Relaxed crystal structures

Cu2WO4 (P-1), relaxed in r2SCAN:
{"group": "P-1", "cell": {"a": 5.861, "b": 7.89, "c": 8.142, "alpha": 110.19, "beta": 95.1, "gamma": 93}, "sites": [["Cu", "1a", 0, 0, 0], ["Cu", "1b", 0, 0, 0.5], ["Cu", "2i", 0.1283, 0.3617, 0.0481], ["Cu", "2i", 0.143, 0.2423, 0.3368], ["Cu", "2i", 0.2193, 0.7041, 0.4013], ["W", "2i", 0.3475, 0.638, 0.7747], ["W", "2i", 0.4913, 0.072, 0.8201], ["O", "2i", 0.1341, 0.6645, 0.6025], ["O", "2i", 0.1389, 0.5415, 0.8754], ["O", "2i", 0.2493, 0.0652, 0.6696], ["O", "2i", 0.2801, 0.8215, 0.2472], ["O", "2i", 0.2921, 0.9226, 0.9488], ["O", "2i", 0.4196, 0.2871, 0.0086], ["O", "2i", 0.4342, 0.1735, 0.2867], ["O", "2i", 0.489, 0.4536, 0.658]]}

Cu2MoO4 (P-1), relaxed in r2SCAN:
{"group": "P-1", "cell": {"a": 5.851, "b": 7.89, "c": 8.08, "alpha": 110.47, "beta": 94.97, "gamma": 92.92}, "sites": [["Cu", "1a", 0, 0, 0], ["Cu", "1b", 0, 0, 0.5], ["Cu", "2i", 0.1289, 0.3609, 0.043], ["Cu", "2i", 0.1413, 0.2424, 0.3363], ["Cu", "2i", 0.2296, 0.6987, 0.4015], ["Mo", "2i", 0.3441, 0.6377, 0.7791], ["Mo", "2i", 0.4949, 0.0691, 0.8157], ["O", "2i", 0.1339, 0.6632, 0.6032], ["O", "2i", 0.1346, 0.5371, 0.8753], ["O", "2i", 0.2508, 0.0629, 0.6666], ["O", "2i", 0.2776, 0.8227, 0.2503], ["O", "2i", 0.2901, 0.9209, 0.9489], ["O", "2i", 0.4188, 0.2856, 0.0061], ["O", "2i", 0.4318, 0.1747, 0.2912], ["O", "2i", 0.4958, 0.4601, 0.6624]]}

Ag2WO4 (P-1), relaxed in r2SCAN:
{"group": "P-1", "cell": {"a": 6.41, "b": 7.95, "c": 8.733, "alpha": 112.2, "beta": 98.24, "gamma": 95.89}, "sites": [["Ag", "1a", 0, 0, 0], ["Ag", "1b", 0, 0, 0.5], ["Ag", "2i", 0.1501, 0.3792, 0.053], ["Ag", "2i", 0.1823, 0.2621, 0.3548], ["Ag", "2i", 0.2429, 0.6873, 0.3933], ["W", "2i", 0.3182, 0.6361, 0.7692], ["W", "2i", 0.4929, 0.0761, 0.836], ["O", "2i", 0.1241, 0.667, 0.6101], ["O", "2i", 0.1271, 0.5289, 0.8509], ["O", "2i", 0.262, 0.073, 0.6961], ["O", "2i", 0.2919, 0.8213, 0.2224], ["O", "2i", 0.3007, 0.9177, 0.9443], ["O", "2i", 0.452, 0.292, 0.0216], ["O", "2i", 0.466, 0.1721, 0.2738], ["O", "2i", 0.435, 0.453, 0.6474]]}

Ag2MoO4 (P-1), relaxed in r2SCAN:
{"group": "P-1", "cell": {"a": 6.415, "b": 7.959, "c": 8.687, "alpha": 112.85, "beta": 98.09, "gamma": 95.91}, "sites": [["Ag", "1a", 0, 0, 0], ["Ag", "1b", 0, 0, 0.5], ["Ag", "2i", 0.1538, 0.3783, 0.0533], ["Ag", "2i", 0.1841, 0.2615, 0.3536], ["Ag", "2i", 0.2505, 0.6871, 0.3986], ["Mo", "2i", 0.3103, 0.6349, 0.7722], ["Mo", "2i", 0.4948, 0.0748, 0.8324], ["O", "2i", 0.121, 0.6668, 0.6119], ["O", "2i", 0.1219, 0.5243, 0.8507], ["O", "2i", 0.2588, 0.0726, 0.6991], ["O", "2i", 0.2965, 0.8192, 0.2264], ["O", "2i", 0.2983, 0.9152, 0.9466], ["O", "2i", 0.4521, 0.2907, 0.0233], ["O", "2i", 0.4684, 0.1715, 0.2794], ["O", "2i", 0.4345, 0.4585, 0.6497]]}

Au2WO4 (P-1), relaxed in r2SCAN:
{"group": "P-1", "cell": {"a": 6.344, "b": 8.319, "c": 8.646, "alpha": 111.11, "beta": 97.83, "gamma": 94.04}, "sites": [["Au", "1a", 0, 0, 0], ["Au", "1b", 0, 0, 0.5], ["Au", "2i", 0.1415, 0.3655, 0.0793], ["Au", "2i", 0.1708, 0.2283, 0.3493], ["Au", "2i", 0.218, 0.7158, 0.3889], ["W", "2i", 0.3319, 0.6553, 0.7605], ["W", "2i", 0.48, 0.0817, 0.8406], ["O", "2i", 0.122, 0.6785, 0.5933], ["O", "2i", 0.142, 0.568, 0.8539], ["O", "2i", 0.2429, 0.081, 0.7074], ["O", "2i", 0.3219, 0.8059, 0.2211], ["O", "2i", 0.3038, 0.9261, 0.949], ["O", "2i", 0.4341, 0.2847, 0.0326], ["O", "2i", 0.4663, 0.1536, 0.2801], ["O", "2i", 0.4362, 0.4748, 0.6434]]}
